Relaxed surfaces of ZnOsO4 (Cmmm)

Miller indices refer to the conventional cell with roughly a = 6.5 Å, b = 6.4 Å, c = 3.1 Å. A slab's termination, or an adsorbate's site, needn't be the most stable one. Unless it was free, the lattice is the bulk crystal's, which may come from another functional.

A (311) slab (28 O, 7 Os and 7 Zn atoms), relaxed in r2SCAN:
42
Lattice="5.5157 0 0 -1.916 6.8734 0 0 0 27.4592" pbc="T T F"
O 3.657 0.876 7.264
O 3.318 5.487 8.086
Os 4.566 0.193 8.506
O 1.899 2.735 8.888
Zn 3.546 3.691 8.938
O 4.808 2.237 9.088
O 0.643 0.448 9.76
O 3.481 0.1 10.005
Os 0.837 2.304 10.244
Zn -0.093 5.839 10.499
O 3.788 4.636 10.635
O 1.079 4.285 10.8
O 2.494 2.436 11.451
O -0.117 2.143 11.761
Zn 3.684 0.921 11.906
Os 2.616 4.316 12.034
O 0.014 6.614 12.335
O 2.867 6.258 12.507
O 4.267 4.392 13.191
O 1.624 4.06 13.472
Zn -0.117 2.856 13.73
Os -1.075 6.292 13.73
O 3.658 1.651 13.987
O 1.015 1.32 14.268
O 0.499 6.327 14.952
O 3.351 5.971 15.124
Os 2.666 1.395 15.426
Zn 1.598 4.79 15.554
O -0.117 3.568 15.698
O 2.788 3.275 16.008
O 4.202 1.426 16.659
O 1.493 1.076 16.824
Zn 3.459 6.746 16.96
Os 4.445 3.407 17.215
O 1.801 5.611 17.454
O -0.877 5.264 17.699
O 0.474 3.475 18.371
Zn 1.736 2.02 18.521
O 3.383 2.976 18.572
Os 0.716 5.518 18.953
O 1.963 0.224 19.373
O 1.625 4.835 20.195

A (010) slab (20 O, 5 Os and 5 Zn atoms), relaxed in r2SCAN:
30
Lattice="3.1506 0 0 0 6.4028 0 0 0 29.6227" pbc="T T F"
O 0 0 7.141
Os 1.575 0 8.286
O 1.575 1.853 8.27
O 1.575 4.55 8.27
Zn 0 3.201 8.495
O 0 0 9.528
O 0 3.201 10.438
Zn 0 0 11.558
O 1.575 1.405 11.602
Os 1.575 3.201 11.644
O 1.575 4.998 11.602
O 0 3.201 12.85
O 0 0 13.584
Os 1.575 0 14.811
O 1.575 1.791 14.811
Zn 0 3.201 14.811
O 1.575 4.612 14.811
O 0 0 16.039
O 0 3.201 16.773
O 1.575 1.405 18.021
Os 1.575 3.201 17.979
O 1.575 4.998 18.021
Zn 0 0 18.064
O 0 3.201 19.185
O 0 0 20.095
Zn 0 3.201 21.127
Os 1.575 0 21.337
O 1.575 1.853 21.352
O 1.575 4.55 21.352
O 0 0 22.482

A (311) slab (28 O, 7 Os and 7 Zn atoms), relaxed in r2SCAN with the first 16 atoms held:
42
Lattice="5.5157 0 0 -1.916 6.8734 0 0 0 25.6545" pbc="T T F"
O 3.518 0.165 10.85
Os 0.841 2.401 11.124
Zn -0.117 5.837 11.124
O 3.681 4.636 11.398
O 1.034 4.312 11.651
O 2.449 2.435 12.3
O -0.198 2.111 12.554
Zn 3.599 0.91 12.827
Os 2.641 4.347 12.827
O -0.035 6.582 13.101
O 2.833 6.258 13.355
O 4.248 4.381 14.003
O 1.601 4.057 14.257
Zn -0.117 2.856 14.531
Os -1.075 6.292 14.531
O 3.68 1.655 14.804
O -0.084 5.809 6.389
O 1.489 3.549 7.203
Os 0.835 5.136 7.631
O 0.073 0.787 8.003
Zn 1.72 1.736 8.017
O 2.994 0.303 8.191
O 2.434 5.381 8.859
O -0.241 5.044 9.131
Os 4.532 0.37 9.374
Zn 3.633 3.898 9.549
O 1.979 2.697 9.721
O 4.774 2.346 9.914
O 0.658 0.492 10.579
O 1.024 1.328 15.076
O 0.508 6.347 15.741
O 3.303 5.996 15.934
Zn 1.649 4.795 16.106
Os 2.666 1.449 16.28
O 0.007 3.65 16.523
O 2.848 3.312 16.795
O 4.204 1.517 17.463
Zn 5.478 0.084 17.637
O 1.609 1.033 17.651
Os 4.447 3.557 18.023
O 3.793 5.144 18.451
O -0.15 2.884 19.265

A (130) slab (48 O, 12 Os and 12 Zn atoms), relaxed in r2SCAN with the first 30 atoms held:
72
Lattice="6.3012 0 0 0 10.1236 0 0 0 26.816" pbc="T T F"
O 0 1.398 11.239
O 3.151 1.398 11.239
Zn 0 8.099 11.383
Zn 3.151 8.099 11.383
O 0 4.677 11.528
O 3.151 4.677 11.528
O 1.575 9.437 11.829
O 4.726 9.437 11.829
Os 1.575 1.013 12.396
Os 4.726 1.013 12.396
O 1.575 2.712 12.962
O 4.726 2.712 12.962
O 0 7.473 13.264
O 3.151 7.473 13.264
Zn 0 4.05 13.408
Zn 3.151 4.05 13.408
O 0 0.627 13.552
O 3.151 0.627 13.552
O 1.575 5.388 13.854
O 4.726 5.388 13.854
Os 1.575 7.087 14.42
Os 4.726 7.087 14.42
O 1.575 8.786 14.987
O 4.726 8.786 14.987
O 0 3.423 15.288
O 3.151 3.423 15.288
Zn 0 0.001 15.433
Zn 3.151 0.001 15.433
O 0 6.702 15.577
O 3.151 6.702 15.577
O 3.3 9.683 7.167
O 6.152 9.683 7.167
O 1.575 7.75 7.526
O 4.726 7.564 8.129
Os 4.726 9.257 8.185
Os 1.575 9.225 8.334
O 1.575 0.982 8.583
O 4.726 0.886 8.948
O 0.089 5.473 9.239
O 3.061 5.473 9.239
Zn 0.023 1.964 9.379
Zn 3.128 1.964 9.379
O 0.09 8.974 9.52
O 3.061 8.974 9.52
O 4.726 3.444 9.611
O 1.575 3.337 9.804
Os 1.575 5.107 10.271
Os 4.726 5.054 10.399
O 4.726 6.793 10.859
O 1.575 6.759 11.028
O 1.575 1.243 15.953
O 4.726 1.243 15.953
Os 1.575 3.006 16.4
Os 4.726 3.006 16.4
O 1.575 4.691 17.133
O 4.726 4.69 17.133
Zn 0 5.93 17.348
Zn 3.151 5.93 17.348
O 0 9.355 17.534
O 3.151 9.355 17.534
O 0 2.674 17.597
O 3.151 2.674 17.597
O 1.575 7.033 18.055
O 4.726 7.033 18.055
Os 1.575 8.748 18.653
Os 4.726 8.748 18.653
Zn 0 1.279 18.819
Zn 3.151 1.279 18.819
O 1.575 0.474 19.359
O 4.726 0.474 19.359
O 0 8.528 19.768
O 3.151 8.528 19.768

A (041) slab (64 O, 16 Os and 16 Zn atoms), relaxed in r2SCAN:
96
Lattice="7.759 0 0 2.4753 11.6648 0 0 0 25.7958" pbc="T T F"
O 7.545 10.349 6.567
O 0.975 2.128 7.158
O 7.343 5.187 7.176
O 6.087 2.762 7.496
Os 7.673 3.489 7.564
O 2.004 6.178 7.969
Zn 7.868 6.884 8.034
Zn 2.52 1.259 8.055
O 3.339 3.119 8.151
O 4.523 5.506 8.239
O 8.558 8.634 8.344
Os 7.584 10.414 8.254
O 9.332 11.265 8.29
O 4.262 0.516 8.357
Os 2.855 4.762 8.574
O 0.962 3.965 9.045
O 6.189 9.67 9.066
Zn 5.147 2.075 9.226
Zn 2.381 8.363 9.416
O 1.613 0.798 9.671
O 6.934 6.645 9.717
O 4.302 7.446 9.925
O 6.95 1.662 10.033
O 5.785 4.212 10.034
O 3.268 10.015 9.983
Os 10.027 11.588 9.987
Os 5.22 5.898 10.095
O 8.349 10.761 10.319
O 3.3 5.049 10.358
Zn 5.048 9.352 10.698
Zn 7.682 3.443 10.768
O 4.208 1.951 11.026
O 1.744 7.772 11.16
Os 2.379 1.087 11.433
O 1.769 2.787 11.467
O 8.356 5.333 11.463
O 6.914 8.591 11.493
O 5.732 11.2 11.469
Os 7.758 7.027 11.564
O 0.654 0.304 11.839
O 5.91 6.224 11.881
Zn 7.607 10.474 12.145
Zn 2.451 4.628 12.183
O 6.769 3.12 12.477
O 4.304 8.924 12.549
Os 4.938 2.267 12.806
O 5.792 0.698 12.881
O 4.322 3.96 12.883
O 3.188 6.471 12.912
O 9.478 9.733 12.915
Os 2.572 8.164 12.99
O 3.206 1.507 13.247
O 8.5 7.311 13.319
Zn 5.059 5.803 13.612
Zn 10.138 11.621 13.651
O 1.6 4.207 13.915
O 6.856 10.127 13.957
Os 7.512 3.404 14.232
O 0.596 1.84 14.302
O 6.913 5.098 14.333
O 5.741 7.644 14.328
O 4.253 10.896 14.327
Os 5.131 9.344 14.362
O 5.766 2.659 14.636
O 3.302 8.48 14.77
Zn 7.587 6.988 15.028
Zn 2.462 1.079 15.098
O 4.21 5.382 15.438
O 9.395 11.335 15.476
Os 2.291 4.533 15.701
O 4.242 0.416 15.813
O 1.725 6.219 15.762
O 8.319 8.769 15.763
Os 7.718 10.508 15.808
O 3.208 2.985 15.871
O 8.335 3.786 16.078
O 5.898 9.633 16.125
Zn 5.129 2.068 16.38
Zn 2.363 8.356 16.57
O 1.321 0.761 16.73
O 6.548 6.466 16.75
Os 4.656 5.669 17.222
O 3.248 9.914 17.439
Os 7.685 0.017 17.541
O 6.711 1.796 17.452
O 8.413 10.83 17.506
O 2.987 4.925 17.557
O 4.171 7.312 17.645
Zn 4.99 9.172 17.741
Zn 7.401 3.546 17.762
O 5.506 4.253 17.827
Os 7.596 6.942 18.231
O 9.182 7.669 18.3
O 7.926 5.244 18.62
O 6.535 8.303 18.638
O 7.724 0.082 19.228

A (101) slab (32 O, 8 Os and 8 Zn atoms), relaxed in r2SCAN:
48
Lattice="6.4022 0 0 0 7.136 0 0 0 25.8559" pbc="T T F"
O 0 6.657 6.889
O 0 3.678 7.577
O 1.878 1.546 7.969
O 4.524 1.546 7.969
Os 0 5.343 7.991
Zn 0 1.485 8.117
O 3.201 3.817 8.625
Os 3.201 2.106 9.1
O 1.193 5.744 9.387
O 5.209 5.744 9.387
Zn 3.201 5.646 9.465
O 3.201 0.534 10.082
O 0 0.826 10.061
O 1.965 2.783 10.65
O 4.437 2.783 10.65
Zn 0 2.652 11.007
Os 0 6.398 11.001
O 3.201 5.168 11.388
O 0 4.704 11.526
Os 3.201 3.459 12.013
Zn 3.201 0.006 12.089
O 1.206 7.068 12.345
O 5.196 7.068 12.345
O 3.201 1.868 12.908
O 0 2.214 12.948
O 1.995 4.151 13.511
O 4.407 4.151 13.511
Os 0 0.624 13.843
Zn 0 4.076 13.767
O 3.201 6.515 14.33
O 0 6.051 14.468
Zn 3.201 1.43 14.849
Os 3.201 4.82 14.855
O 1.236 1.3 15.206
O 5.166 1.3 15.206
O 3.201 3.257 15.795
O 0 3.549 15.774
Zn 0 5.573 16.391
O 2.008 5.474 16.469
O 4.394 5.474 16.469
Os 0 1.977 16.756
O 0 0.266 17.231
Zn 3.201 2.597 17.739
O 1.323 2.536 17.887
O 5.079 2.536 17.887
Os 3.201 5.876 17.865
O 3.201 0.405 18.279
O 3.201 4.562 18.967

A (111) slab (40 O, 10 Os and 10 Zn atoms), relaxed in r2SCAN:
60
Lattice="5.5157 0 0 -0.0007 9.0545 0 0 0 26.3253" pbc="T T F"
O 0.052 0.951 7.118
O 0.026 5.448 7.115
O 2.869 5.706 7.147
O 2.901 1.196 7.181
Os 4.33 6.409 7.925
Os 4.366 1.889 7.967
Zn 1.659 4.423 7.979
Zn 1.666 8.971 7.981
O 3.511 3.381 8.542
O 3.49 7.895 8.525
O 0.633 2.968 8.718
O 0.609 7.501 8.669
O 4.75 1.256 9.71
O 4.728 5.794 9.683
O 1.862 0.821 9.822
O 1.858 5.366 9.803
Zn 3.594 4.322 10.431
Os 0.82 6.702 10.426
Os 0.865 2.17 10.486
Zn 3.589 8.869 10.451
O 5.271 3.383 11.224
O 5.279 7.93 11.205
O 2.441 3 11.288
O 2.423 7.519 11.253
O 1.052 1.308 12.305
O 3.675 5.374 12.346
O 1.002 5.831 12.251
O 3.709 0.891 12.354
Zn 5.415 4.381 13.035
Os 2.618 6.647 13.003
Os 2.676 2.143 13.093
Zn 5.413 8.947 13.07
O 1.589 3.436 13.772
O 4.212 7.545 13.82
O 1.582 7.942 13.771
O 4.251 3.045 13.932
O 2.838 1.363 14.903
O 0.061 5.453 14.939
O 2.819 5.852 14.88
O 5.503 0.925 15.041
Zn 1.805 8.907 15.492
Zn 1.667 4.289 15.564
Os 4.421 6.657 15.571
Os 4.463 2.201 15.747
O 3.51 8.068 16.305
O 3.284 3.514 16.357
O 0.582 7.652 16.437
O 0.418 3.085 16.674
O 4.615 5.906 17.384
O 4.523 1.449 17.556
Zn 3.446 4.494 18.08
Zn 3.641 8.877 18.141
O 1.708 5.592 18.216
Os 0.689 7.018 18.168
Os 0.463 2.44 18.639
O 2.115 2.961 18.74
O 1.974 8.253 18.697
O 4.901 3.772 19.163
O 4.956 7.739 19.162
O 0.178 1.204 19.758

A (221) slab (48 O, 12 Os and 12 Zn atoms), relaxed in r2SCAN:
72
Lattice="7.759 0 0 -0.0005 9.0545 0 0 0 25.4101" pbc="T T F"
O 6.404 3.728 7.245
O 6.473 0.877 7.26
O 2.258 7.804 7.382
Os 7.455 2.366 7.49
O 1.398 3.069 7.609
O 3.348 1.125 7.931
O 3.453 5.556 7.899
Zn 5 0.207 8.323
Zn 4.991 4.56 8.358
Os 2.428 6.779 8.727
O 0.679 1.288 8.847
O 0.989 5.798 8.827
Os 2.435 2.175 9.032
O 4.396 7.61 9.119
O 4.267 3.08 9.323
O 6.002 5.512 9.715
O 5.818 0.945 9.962
O 1.917 7.974 9.977
Zn 7.716 4.525 10.1
Zn 7.647 0.108 10.162
O 1.757 3.466 10.154
O 3.409 5.899 10.477
O 3.287 1.369 10.674
Os 5.065 6.784 10.746
Os 5.027 2.277 10.942
O 6.926 7.592 10.966
O 6.846 3.081 11.114
O 0.708 5.503 11.673
O 0.662 0.994 11.766
Zn 2.492 4.48 11.755
O 4.408 8.044 11.814
Zn 2.504 9.002 11.753
O 4.303 3.517 12.004
O 5.883 5.886 12.344
O 5.85 1.405 12.542
Os 7.634 6.789 12.632
Os 7.635 2.267 12.778
O 1.659 7.65 12.868
O 1.626 3.17 13.066
O 3.207 5.539 13.406
O 3.102 1.012 13.596
O 6.848 8.062 13.644
Zn 5.006 0.054 13.657
O 6.802 3.552 13.737
Zn 5.018 4.576 13.655
O 0.664 5.975 14.296
O 0.584 1.464 14.444
Os 2.483 6.779 14.468
Os 2.445 2.272 14.664
O 4.223 7.686 14.736
O 4.1 3.157 14.933
Zn 7.621 8.947 15.248
Zn 7.553 4.53 15.31
O 5.753 5.59 15.256
O 5.593 1.082 15.433
O 1.691 8.11 15.448
O 1.508 3.543 15.695
O 3.242 5.976 16.087
O 3.114 1.446 16.291
Os 5.075 6.881 16.378
O 6.521 3.258 16.583
O 6.831 7.767 16.563
Os 5.082 2.277 16.683
Zn 2.519 4.496 17.052
Zn 2.51 8.849 17.087
O 4.057 3.5 17.511
O 4.161 7.931 17.479
O 6.112 5.987 17.801
Os 0.055 6.69 17.92
O 5.252 1.252 18.028
O 1.036 8.179 18.15
O 1.105 5.327 18.165

A (100) slab (20 O, 5 Os and 5 Zn atoms), relaxed in r2SCAN:
30
Lattice="3.1506 0 0 0 6.4022 0 0 0 30.7683" pbc="T T F"
O 1.575 0 7.112
Os 1.575 0 8.802
O 0 1.282 8.87
O 0 5.121 8.87
Zn 0 3.201 9.253
O 1.575 3.201 10.414
O 1.575 0 10.662
Zn 0 0 11.979
O 0 1.992 12.182
Os 1.575 3.201 12.248
O 0 4.41 12.182
O 1.575 0 13.6
O 1.575 3.201 14.016
Os 1.575 0 15.384
O 0 1.228 15.384
Zn 0 3.201 15.384
O 0 5.174 15.384
O 1.575 3.201 16.752
O 1.575 0 17.168
Os 1.575 3.201 18.52
O 0 1.992 18.587
O 0 4.41 18.587
Zn 0 0 18.789
O 1.575 0 20.106
O 1.575 3.201 20.355
Zn 0 3.201 21.515
O 0 1.282 21.898
O 0 5.121 21.898
Os 1.575 0 21.966
O 1.575 0 23.656

A (312) slab (36 O, 9 Os and 9 Zn atoms), relaxed in r2SCAN with the first 19 atoms held:
54
Lattice="5.5157 0 0 -1.8004 9.4164 0 0 0 26.4136" pbc="T T F"
Zn 0.116 6.483 11.342
O 1.267 8.051 11.727
O 3.914 7.641 11.764
Os 2.874 4.307 11.963
O 4.482 0.563 12.2
O 1.835 0.973 12.163
Zn 0.117 2.13 12.585
O 3.914 3.288 13.007
O 1.267 3.698 12.97
Os 1.074 9.37 13.207
O 2.682 5.626 13.444
O 0.035 6.036 13.407
Zn 3.832 7.193 13.828
O -0.533 8.761 14.213
O 2.114 8.351 14.25
Os 1.075 5.017 14.45
O 0.035 1.683 14.65
O 2.682 1.273 14.687
Zn 3.833 2.84 15.072
O 3.143 8.878 6.982
O 1.905 0.227 7.231
Zn 3.621 0.681 7.749
O -0.015 7.068 8.095
Os -1.037 8.433 8.06
O 4.566 2.29 8.171
O 3.511 4.609 8.394
O 0.598 4.546 8.748
Zn 2.141 5.746 9.045
O 2.998 7.44 9.182
Os 4.727 3.643 9.32
O 3.552 0.327 9.73
O -1.064 9.379 9.668
Zn 1.925 1.498 10.236
O 3.064 3.073 10.449
O 0.192 2.597 10.502
Os 2.84 8.665 10.736
O 4.434 4.951 10.886
O 1.786 5.423 10.977
O 2.109 3.91 15.494
O -0.545 4.387 15.482
Os 1.115 0.626 15.677
O 0.866 6.253 15.973
O 3.742 6.828 15.982
Zn 1.905 7.872 16.2
O 4.975 0.023 16.757
O 0.336 9.082 16.758
Os -0.948 5.539 16.941
O 0.796 1.984 17.236
Zn 1.778 3.81 17.449
O 3.449 2.444 17.465
O 3.1 5.168 17.92
Os 4.708 1.388 18.042
O 0.188 4.794 18.08
O 4.909 0.854 19.626
